Relaxed surfaces of TiMg15V4O20 (P21/m)

Miller indices refer to the conventional cell with roughly a = 6.0 Å, b = 15.0 Å, c = 8.6 Å, beta = 90.1°. A slab's termination, or an adsorbate's site, needn't be the most stable one. Unless it was free, the lattice is the bulk crystal's, which may come from another functional.

A (001) slab with CO added as an adsorbate (1 C, 30 Mg, 41 O, 2 Ti and 8 V atoms, net moment 2 μB), relaxed in r2SCAN+U with the first 20 atoms held:
82
Lattice="5.9839 0 0 -0.0262 15.0451 0 0 0 21.3002" pbc="T T F"
V 0.765 2.21 6.142
V 3.715 2.22 6.097
V 0.753 5.299 6.077
V 3.702 5.314 6.14
O 2.236 0.638 6.257
O 5.236 0.64 6.261
O 2.235 3.759 6.307
O 5.224 3.759 6.316
O 2.234 6.885 6.261
O 5.213 6.883 6.264
Mg 0.727 8.311 6.278
Mg 3.725 8.319 6.281
O 2.22 9.814 6.284
O 5.219 9.815 6.285
Mg 0.725 11.281 6.299
Mg 3.716 11.283 6.312
O 2.215 12.754 6.284
O 5.213 12.752 6.285
Mg 0.717 14.245 6.287
Mg 3.714 14.253 6.276
Ti 5.226 3.762 8.244
Mg 2.243 0.725 8.326
Mg 5.229 0.721 8.325
O 0.737 2.241 8.323
O 3.736 2.241 8.332
Mg 2.233 3.761 8.308
O 0.732 5.28 8.334
O 3.73 5.28 8.323
Mg 2.222 6.794 8.325
Mg 5.225 6.798 8.323
O 0.729 8.299 8.385
O 3.721 8.295 8.389
Mg 2.236 9.765 8.367
Mg 5.202 9.766 8.368
O 3.716 11.281 8.408
Mg 2.232 12.801 8.366
Mg 5.196 12.801 8.365
O 0.723 14.268 8.384
O 3.71 14.273 8.384
O 0.728 11.28 8.454
O 5.225 3.76 10.348
O 2.24 0.77 10.417
O 5.232 0.773 10.422
Mg 0.753 2.241 10.439
Mg 3.722 2.24 10.438
O 2.233 3.76 10.395
Mg 0.745 5.277 10.435
Mg 3.714 5.278 10.436
O 5.218 6.747 10.421
O 2.228 6.751 10.418
Mg 0.719 8.25 10.479
Mg 3.73 8.254 10.478
O 2.218 9.765 10.477
O 5.217 9.765 10.49
Ti 0.71 11.289 10.548
Mg 3.73 11.282 10.493
O 2.216 12.799 10.476
O 5.214 12.803 10.456
Mg 0.712 14.319 10.481
Mg 3.723 14.311 10.484
Mg 2.239 0.792 12.523
Mg 5.235 0.775 12.533
O 0.737 2.29 12.521
O 3.737 2.288 12.521
Mg 2.234 3.758 12.493
Mg 5.225 3.758 12.507
O 0.73 5.234 12.52
O 3.729 5.234 12.52
Mg 2.223 6.723 12.514
Mg 5.219 6.738 12.525
O 0.73 8.174 12.539
O 3.714 8.168 12.533
O 0.743 11.261 12.468
O 3.7 11.265 12.489
O 0.733 14.396 12.541
O 3.703 14.396 12.546
V 2.244 9.717 12.635
V 2.239 12.835 12.64
V 5.19 9.759 12.827
V 5.197 12.782 12.776
C 5.176 9.814 14.834
O 5.153 9.719 15.989

A (001) slab with CO added as an adsorbate (1 C, 30 Mg, 41 O, 2 Ti and 8 V atoms, net moment 4 μB), relaxed in r2SCAN+U with the first 20 atoms held:
82
Lattice="5.9839 0 0 -0.0262 15.0451 0 0 0 21.3002" pbc="T T F"
V 0.765 2.21 6.142
V 3.715 2.22 6.097
V 0.753 5.299 6.077
V 3.702 5.314 6.14
O 2.236 0.638 6.257
O 5.236 0.64 6.261
O 2.235 3.759 6.307
O 5.224 3.759 6.316
O 2.234 6.885 6.261
O 5.213 6.883 6.264
Mg 0.727 8.311 6.278
Mg 3.725 8.319 6.281
O 2.22 9.814 6.284
O 5.219 9.815 6.285
Mg 0.725 11.281 6.299
Mg 3.716 11.283 6.312
O 2.215 12.754 6.284
O 5.213 12.752 6.285
Mg 0.717 14.245 6.287
Mg 3.714 14.253 6.276
Mg 2.242 0.731 8.326
Mg 5.229 0.724 8.325
O 0.738 2.24 8.317
O 3.735 2.24 8.324
Mg 2.233 3.763 8.308
Ti 5.226 3.763 8.251
O 0.732 5.281 8.325
O 3.73 5.281 8.317
Mg 2.223 6.79 8.325
Mg 5.225 6.796 8.324
O 0.731 8.3 8.383
O 3.72 8.297 8.387
Mg 2.236 9.763 8.366
Mg 5.203 9.765 8.368
O 3.716 11.284 8.411
Mg 2.23 12.802 8.368
Mg 5.197 12.801 8.367
O 0.719 14.266 8.384
O 3.712 14.271 8.385
O 0.724 11.284 8.46
O 5.225 3.76 10.327
O 2.239 0.77 10.412
O 5.23 0.773 10.415
Mg 0.746 2.255 10.443
Mg 3.727 2.255 10.442
O 2.234 3.76 10.386
Mg 0.74 5.267 10.441
Mg 3.721 5.268 10.444
O 5.219 6.748 10.417
O 2.23 6.752 10.411
Mg 0.726 8.236 10.477
Mg 3.726 8.241 10.476
O 2.219 9.766 10.481
O 5.218 9.765 10.474
Mg 3.716 11.282 10.494
O 2.216 12.801 10.474
O 5.213 12.801 10.481
Mg 0.722 14.33 10.476
Mg 3.708 14.325 10.478
Ti 0.725 11.283 10.559
Mg 2.236 0.799 12.523
Mg 5.233 0.808 12.517
O 0.746 2.283 12.511
O 3.726 2.281 12.51
Mg 2.234 3.76 12.485
O 0.741 5.238 12.508
O 3.721 5.239 12.511
Mg 2.225 6.718 12.519
Mg 5.223 6.719 12.524
O 0.734 8.166 12.54
O 3.718 8.164 12.544
O 0.724 11.284 12.492
O 3.716 11.283 12.503
O 0.714 14.401 12.542
O 3.715 14.403 12.546
Mg 5.225 3.763 12.665
V 2.247 9.727 12.651
V 5.197 9.735 12.698
V 2.236 12.83 12.695
V 5.186 12.84 12.65
C 5.241 3.751 15.026
O 5.265 3.718 16.165

A (001) slab with CO added as an adsorbate (1 C, 30 Mg, 41 O, 2 Ti and 8 V atoms, net moment 4 μB), relaxed in r2SCAN+U with the first 20 atoms held:
82
Lattice="5.9839 0 0 -0.0262 15.0451 0 0 0 21.3002" pbc="T T F"
V 0.765 2.21 6.142
V 3.715 2.22 6.097
V 0.753 5.299 6.077
V 3.702 5.314 6.14
O 2.236 0.638 6.257
O 5.236 0.64 6.261
O 2.235 3.759 6.307
O 5.224 3.759 6.316
O 2.234 6.885 6.261
O 5.213 6.883 6.264
Mg 0.727 8.311 6.278
Mg 3.725 8.319 6.281
O 2.22 9.814 6.284
O 5.219 9.815 6.285
Mg 0.725 11.281 6.299
Mg 3.716 11.283 6.312
O 2.215 12.754 6.284
O 5.213 12.752 6.285
Mg 0.717 14.245 6.287
Mg 3.714 14.253 6.276
Ti 5.227 3.762 8.244
Mg 2.243 0.726 8.325
Mg 5.228 0.72 8.327
O 0.737 2.241 8.323
O 3.735 2.241 8.332
Mg 2.233 3.762 8.308
O 0.732 5.28 8.334
O 3.731 5.28 8.323
Mg 2.223 6.793 8.323
Mg 5.226 6.8 8.325
O 0.732 8.299 8.386
O 3.721 8.296 8.389
Mg 2.236 9.765 8.369
Mg 5.204 9.767 8.369
O 3.718 11.281 8.41
Mg 2.232 12.802 8.366
Mg 5.196 12.799 8.369
O 0.719 14.269 8.385
O 3.712 14.273 8.384
O 0.722 11.281 8.453
O 5.226 3.761 10.349
O 2.239 0.77 10.421
O 5.23 0.774 10.42
Mg 0.754 2.241 10.439
Mg 3.719 2.241 10.438
O 2.234 3.76 10.395
Mg 0.749 5.278 10.435
Mg 3.714 5.279 10.437
O 5.22 6.748 10.42
O 2.23 6.751 10.419
Mg 0.74 8.25 10.48
Mg 3.714 8.254 10.478
O 2.222 9.765 10.491
O 5.22 9.764 10.479
Mg 3.707 11.282 10.495
O 2.217 12.803 10.46
O 5.213 12.8 10.478
Mg 0.726 14.319 10.482
Mg 3.703 14.311 10.484
Ti 0.746 11.289 10.552
Mg 2.236 0.774 12.537
Mg 5.232 0.795 12.519
O 0.737 2.291 12.521
O 3.735 2.289 12.522
Mg 2.234 3.759 12.493
Mg 5.226 3.759 12.506
O 0.733 5.234 12.521
O 3.731 5.234 12.521
Mg 2.227 6.74 12.532
Mg 5.224 6.722 12.51
O 0.729 8.175 12.54
O 3.727 8.168 12.534
O 0.699 11.265 12.474
O 3.731 11.266 12.492
O 0.709 14.397 12.543
O 3.717 14.397 12.548
V 5.193 9.717 12.637
V 5.187 12.84 12.642
V 2.246 9.761 12.829
V 2.229 12.782 12.767
C 2.27 9.823 14.833
O 2.307 9.733 15.989

A (001) slab with CO added as an adsorbate (1 C, 30 Mg, 41 O, 2 Ti and 8 V atoms, net moment 2 μB), relaxed in r2SCAN+U with the first 20 atoms held:
82
Lattice="5.9839 0 0 -0.0262 15.0451 0 0 0 21.3002" pbc="T T F"
V 0.765 2.21 6.142
V 3.715 2.22 6.097
V 0.753 5.299 6.077
V 3.702 5.314 6.14
O 2.236 0.638 6.257
O 5.236 0.64 6.261
O 2.235 3.759 6.307
O 5.224 3.759 6.316
O 2.234 6.885 6.261
O 5.213 6.883 6.264
Mg 0.727 8.311 6.278
Mg 3.725 8.319 6.281
O 2.22 9.814 6.284
O 5.219 9.815 6.285
Mg 0.725 11.281 6.299
Mg 3.716 11.283 6.312
O 2.215 12.754 6.284
O 5.213 12.752 6.285
Mg 0.717 14.245 6.287
Mg 3.714 14.253 6.276
Ti 5.227 3.764 8.244
Mg 2.243 0.728 8.324
Mg 5.23 0.721 8.327
O 0.738 2.241 8.323
O 3.736 2.241 8.332
Mg 2.234 3.764 8.309
O 0.732 5.28 8.335
O 3.73 5.28 8.324
Mg 2.222 6.794 8.323
Mg 5.224 6.801 8.326
O 0.728 8.298 8.383
O 3.722 8.294 8.387
Mg 2.236 9.762 8.365
Mg 5.202 9.765 8.368
O 3.718 11.286 8.41
Mg 2.232 12.801 8.369
Mg 5.197 12.799 8.369
O 0.722 14.267 8.387
O 3.711 14.272 8.387
O 0.722 11.287 8.455
O 5.226 3.76 10.349
O 2.24 0.77 10.42
O 5.234 0.773 10.42
Mg 0.756 2.243 10.437
Mg 3.721 2.243 10.436
O 2.235 3.76 10.395
Mg 0.748 5.28 10.439
Mg 3.713 5.282 10.44
O 5.218 6.748 10.421
O 2.23 6.752 10.422
Mg 0.737 8.247 10.483
Mg 3.712 8.255 10.484
O 2.219 9.764 10.458
O 5.218 9.767 10.478
Ti 0.741 11.276 10.55
Mg 3.703 11.283 10.494
O 2.217 12.801 10.491
O 5.216 12.802 10.478
Mg 0.731 14.316 10.481
Mg 3.704 14.311 10.481
Mg 2.24 0.781 12.533
Mg 5.237 0.799 12.512
O 0.739 2.288 12.521
O 3.737 2.287 12.522
Mg 2.235 3.763 12.494
Mg 5.226 3.763 12.507
O 0.732 5.231 12.522
O 3.73 5.233 12.523
Mg 2.224 6.748 12.539
Mg 5.221 6.728 12.52
O 0.719 8.171 12.543
O 3.729 8.171 12.549
O 0.706 11.305 12.469
O 3.734 11.3 12.489
O 0.722 14.391 12.542
O 3.718 14.398 12.536
V 5.195 9.729 12.641
V 5.19 12.849 12.637
V 2.236 9.784 12.774
V 2.245 12.804 12.834
C 2.267 12.736 14.84
O 2.301 12.825 15.996

A (001) slab with H2O added as an adsorbate (2 H, 30 Mg, 41 O, 2 Ti and 8 V atoms, net moment 4 μB), relaxed in r2SCAN+U with the first 20 atoms held:
83
Lattice="5.9839 0 0 -0.0262 15.0451 0 0 0 21.3002" pbc="T T F"
V 0.765 2.21 6.142
V 3.715 2.22 6.097
V 0.753 5.299 6.077
V 3.702 5.314 6.14
O 2.236 0.638 6.257
O 5.236 0.64 6.261
O 2.235 3.759 6.307
O 5.224 3.759 6.316
O 2.234 6.885 6.261
O 5.213 6.883 6.264
Mg 0.727 8.311 6.278
Mg 3.725 8.319 6.281
O 2.22 9.814 6.284
O 5.219 9.815 6.285
Mg 0.725 11.281 6.299
Mg 3.716 11.283 6.312
O 2.215 12.754 6.284
O 5.213 12.752 6.285
Mg 0.717 14.245 6.287
Mg 3.714 14.253 6.276
Ti 5.226 3.763 8.248
Mg 2.242 0.733 8.324
Mg 5.229 0.725 8.323
O 0.737 2.24 8.322
O 3.734 2.241 8.331
Mg 2.232 3.763 8.308
O 0.732 5.28 8.333
O 3.73 5.28 8.322
Mg 2.222 6.788 8.324
Mg 5.225 6.796 8.322
O 0.731 8.3 8.384
O 3.72 8.297 8.387
Mg 2.236 9.764 8.364
Mg 5.203 9.765 8.366
O 3.717 11.284 8.41
Mg 2.231 12.801 8.366
Mg 5.196 12.801 8.365
O 0.72 14.266 8.385
O 3.711 14.271 8.385
O 0.724 11.284 8.459
O 5.227 3.761 10.339
O 2.239 0.77 10.414
O 5.23 0.774 10.415
Mg 0.746 2.254 10.445
Mg 3.726 2.255 10.44
O 2.23 3.76 10.396
Mg 0.74 5.268 10.445
Mg 3.72 5.269 10.443
O 5.218 6.747 10.417
O 2.23 6.752 10.412
Mg 0.727 8.24 10.473
Mg 3.725 8.245 10.472
O 2.219 9.767 10.479
O 5.217 9.766 10.473
Mg 3.716 11.282 10.493
O 2.215 12.802 10.473
O 5.213 12.801 10.479
Mg 0.722 14.328 10.473
Mg 3.707 14.321 10.473
Ti 0.724 11.283 10.557
Mg 2.237 0.792 12.519
Mg 5.231 0.796 12.501
O 0.745 2.28 12.532
O 3.727 2.275 12.514
Mg 2.241 3.761 12.484
O 0.738 5.243 12.532
O 3.723 5.247 12.516
Mg 2.226 6.725 12.513
Mg 5.221 6.734 12.506
O 0.735 8.169 12.536
O 3.716 8.167 12.539
O 0.724 11.284 12.489
O 3.716 11.284 12.501
O 0.714 14.399 12.537
O 3.714 14.4 12.54
Mg 5.212 3.762 12.662
V 2.246 9.73 12.652
V 5.197 9.738 12.704
V 2.235 12.828 12.697
V 5.186 12.836 12.652
O 5.313 3.766 14.821
H 5.831 3.01 15.124
H 5.8 4.543 15.12

A (001) slab with H2O added as an adsorbate (2 H, 30 Mg, 41 O, 2 Ti and 8 V atoms, net moment 2 μB), relaxed in r2SCAN+U with the first 20 atoms held:
83
Lattice="5.9839 0 0 -0.0262 15.0451 0 0 0 21.3002" pbc="T T F"
V 0.765 2.21 6.142
V 3.715 2.22 6.097
V 0.753 5.299 6.077
V 3.702 5.314 6.14
O 2.236 0.638 6.257
O 5.236 0.64 6.261
O 2.235 3.759 6.307
O 5.224 3.759 6.316
O 2.234 6.885 6.261
O 5.213 6.883 6.264
Mg 0.727 8.311 6.278
Mg 3.725 8.319 6.281
O 2.22 9.814 6.284
O 5.219 9.815 6.285
Mg 0.725 11.281 6.299
Mg 3.716 11.283 6.312
O 2.215 12.754 6.284
O 5.213 12.752 6.285
Mg 0.717 14.245 6.287
Mg 3.714 14.253 6.276
Ti 5.226 3.764 8.242
Mg 2.243 0.727 8.322
Mg 5.228 0.721 8.323
O 0.737 2.24 8.322
O 3.734 2.241 8.331
Mg 2.233 3.764 8.306
O 0.732 5.279 8.331
O 3.729 5.278 8.321
Mg 2.222 6.796 8.323
Mg 5.224 6.802 8.325
O 0.728 8.298 8.384
O 3.722 8.295 8.388
Mg 2.235 9.765 8.368
Mg 5.204 9.767 8.371
O 3.719 11.285 8.412
Mg 2.232 12.798 8.37
Mg 5.197 12.795 8.371
O 0.72 14.269 8.387
O 3.712 14.273 8.386
O 0.722 11.287 8.464
O 5.224 3.758 10.346
O 2.239 0.772 10.418
O 5.229 0.776 10.417
Mg 0.753 2.247 10.431
Mg 3.719 2.247 10.431
O 2.233 3.759 10.391
Mg 0.747 5.28 10.433
Mg 3.712 5.282 10.435
O 2.228 6.747 10.417
O 5.217 6.742 10.414
Mg 0.736 8.246 10.484
Mg 3.713 8.251 10.483
O 2.219 9.766 10.461
O 5.22 9.766 10.487
Mg 3.707 11.27 10.506
O 2.22 12.808 10.475
O 5.212 12.802 10.482
Mg 0.722 14.323 10.475
Mg 3.709 14.317 10.478
Ti 0.741 11.272 10.573
Mg 2.234 0.793 12.518
Mg 5.233 0.804 12.507
O 0.736 2.291 12.519
O 3.734 2.289 12.52
Mg 2.233 3.764 12.487
Mg 5.224 3.763 12.501
O 0.731 5.223 12.518
O 3.728 5.224 12.519
Mg 2.223 6.736 12.536
Mg 5.221 6.719 12.515
O 3.73 8.147 12.537
O 0.717 8.15 12.536
O 0.71 11.288 12.505
O 3.73 11.288 12.515
O 0.71 14.411 12.542
V 5.192 12.843 12.634
O 3.717 14.412 12.558
V 5.188 9.711 12.665
V 2.232 12.822 12.692
V 2.24 9.727 12.796
H 2.039 11.506 14.896
O 2.114 12.497 14.857
H 2.914 12.693 15.363

A (001) slab with H2O added as an adsorbate (2 H, 30 Mg, 41 O, 2 Ti and 8 V atoms, net moment 4 μB), relaxed in r2SCAN+U with the first 20 atoms held:
83
Lattice="5.9839 0 0 -0.0262 15.0451 0 0 0 21.3002" pbc="T T F"
V 0.765 2.21 6.142
V 3.715 2.22 6.097
V 0.753 5.299 6.077
V 3.702 5.314 6.14
O 2.236 0.638 6.257
O 5.236 0.64 6.261
O 2.235 3.759 6.307
O 5.224 3.759 6.316
O 2.234 6.885 6.261
O 5.213 6.883 6.264
Mg 0.727 8.311 6.278
Mg 3.725 8.319 6.281
O 2.22 9.814 6.284
O 5.219 9.815 6.285
Mg 0.725 11.281 6.299
Mg 3.716 11.283 6.312
O 2.215 12.754 6.284
O 5.213 12.752 6.285
Mg 0.717 14.245 6.287
Mg 3.714 14.253 6.276
Ti 5.227 3.762 8.242
Mg 2.243 0.726 8.323
Mg 5.229 0.721 8.323
O 0.737 2.241 8.321
O 3.736 2.241 8.33
Mg 2.234 3.762 8.307
O 0.732 5.279 8.333
O 3.731 5.279 8.322
Mg 2.223 6.794 8.323
Mg 5.225 6.799 8.324
O 0.731 8.299 8.386
O 3.72 8.295 8.39
Mg 2.235 9.766 8.37
Mg 5.203 9.767 8.37
O 3.716 11.282 8.412
Mg 2.231 12.799 8.368
Mg 5.197 12.799 8.369
O 0.722 14.268 8.383
O 3.711 14.272 8.384
O 0.725 11.282 8.461
O 5.226 3.759 10.346
O 2.241 0.773 10.412
O 5.232 0.775 10.417
Mg 0.754 2.242 10.434
Mg 3.722 2.242 10.433
O 2.235 3.759 10.392
Mg 0.748 5.274 10.433
Mg 3.715 5.276 10.435
O 2.23 6.747 10.416
O 5.219 6.743 10.419
Mg 0.728 8.242 10.481
Mg 3.724 8.246 10.48
O 2.219 9.765 10.487
O 5.217 9.762 10.479
Mg 3.721 11.283 10.501
O 2.216 12.801 10.475
O 5.214 12.806 10.466
Mg 0.72 14.322 10.477
Mg 3.714 14.316 10.479
Ti 0.721 11.284 10.567
Mg 2.24 0.79 12.52
Mg 5.236 0.786 12.521
O 0.738 2.29 12.518
O 3.737 2.288 12.519
Mg 2.235 3.756 12.489
Mg 5.226 3.756 12.503
O 0.732 5.224 12.518
O 3.731 5.225 12.519
Mg 2.226 6.719 12.522
Mg 5.223 6.721 12.521
O 3.719 8.149 12.544
O 0.734 8.153 12.542
O 0.728 11.277 12.497
O 3.72 11.278 12.508
O 0.731 14.406 12.535
O 3.707 14.407 12.539
V 2.251 9.723 12.677
V 5.197 9.722 12.71
V 2.242 12.827 12.676
V 5.197 12.83 12.687
O 5.158 12.619 14.858
H 4.424 12.005 15.048
H 5.957 12.13 15.125

A (001) slab (30 Mg, 40 O, 2 Ti and 8 V atoms, net moment 4 μB), relaxed in r2SCAN+U with the first 20 atoms held:
80
Lattice="5.9839 0 0 -0.0262 15.0451 0 0 0 21.3002" pbc="T T F"
V 0.765 2.21 6.142
V 3.715 2.22 6.097
V 0.753 5.299 6.077
V 3.702 5.314 6.14
O 2.236 0.638 6.257
O 5.236 0.64 6.261
O 2.235 3.759 6.307
O 5.224 3.759 6.316
O 2.234 6.885 6.261
O 5.213 6.883 6.264
Mg 0.727 8.311 6.278
Mg 3.725 8.319 6.281
O 2.22 9.814 6.284
O 5.219 9.815 6.285
Mg 0.725 11.281 6.299
Mg 3.716 11.283 6.312
O 2.215 12.754 6.284
O 5.213 12.752 6.285
Mg 0.717 14.245 6.287
Mg 3.714 14.253 6.276
Ti 5.226 3.763 8.243
Mg 2.243 0.726 8.324
Mg 5.229 0.722 8.324
O 0.737 2.241 8.322
O 3.735 2.241 8.331
Mg 2.233 3.763 8.307
O 0.732 5.28 8.334
O 3.731 5.28 8.322
Mg 2.222 6.794 8.323
Mg 5.225 6.8 8.324
O 0.731 8.299 8.385
O 3.72 8.296 8.389
Mg 2.235 9.765 8.368
Mg 5.203 9.767 8.369
O 3.716 11.283 8.412
Mg 2.231 12.8 8.369
Mg 5.197 12.799 8.371
O 0.72 14.268 8.386
O 3.711 14.272 8.386
O 0.725 11.284 8.459
O 5.225 3.76 10.346
O 2.239 0.773 10.418
O 5.231 0.775 10.417
Mg 0.754 2.244 10.436
Mg 3.72 2.243 10.435
O 2.234 3.761 10.392
Mg 0.747 5.277 10.435
Mg 3.714 5.279 10.436
O 2.23 6.75 10.417
O 5.218 6.746 10.421
Mg 0.726 8.244 10.481
Mg 3.726 8.249 10.481
O 2.219 9.764 10.483
O 5.218 9.765 10.474
Mg 3.718 11.281 10.498
O 2.216 12.802 10.476
O 5.213 12.803 10.481
Mg 0.721 14.323 10.481
Mg 3.711 14.317 10.482
Ti 0.725 11.281 10.563
Mg 2.236 0.79 12.53
Mg 5.234 0.798 12.52
O 0.737 2.293 12.518
O 3.736 2.291 12.519
Mg 2.234 3.76 12.491
Mg 5.225 3.761 12.505
O 0.732 5.229 12.519
O 3.73 5.23 12.52
Mg 2.225 6.726 12.525
Mg 5.223 6.729 12.526
O 0.736 8.162 12.543
O 3.717 8.16 12.546
O 0.724 11.284 12.491
O 3.717 11.284 12.499
O 0.714 14.406 12.542
O 3.716 14.408 12.545
V 2.248 9.731 12.664
V 5.198 9.741 12.723
V 2.237 12.824 12.714
V 5.186 12.834 12.663
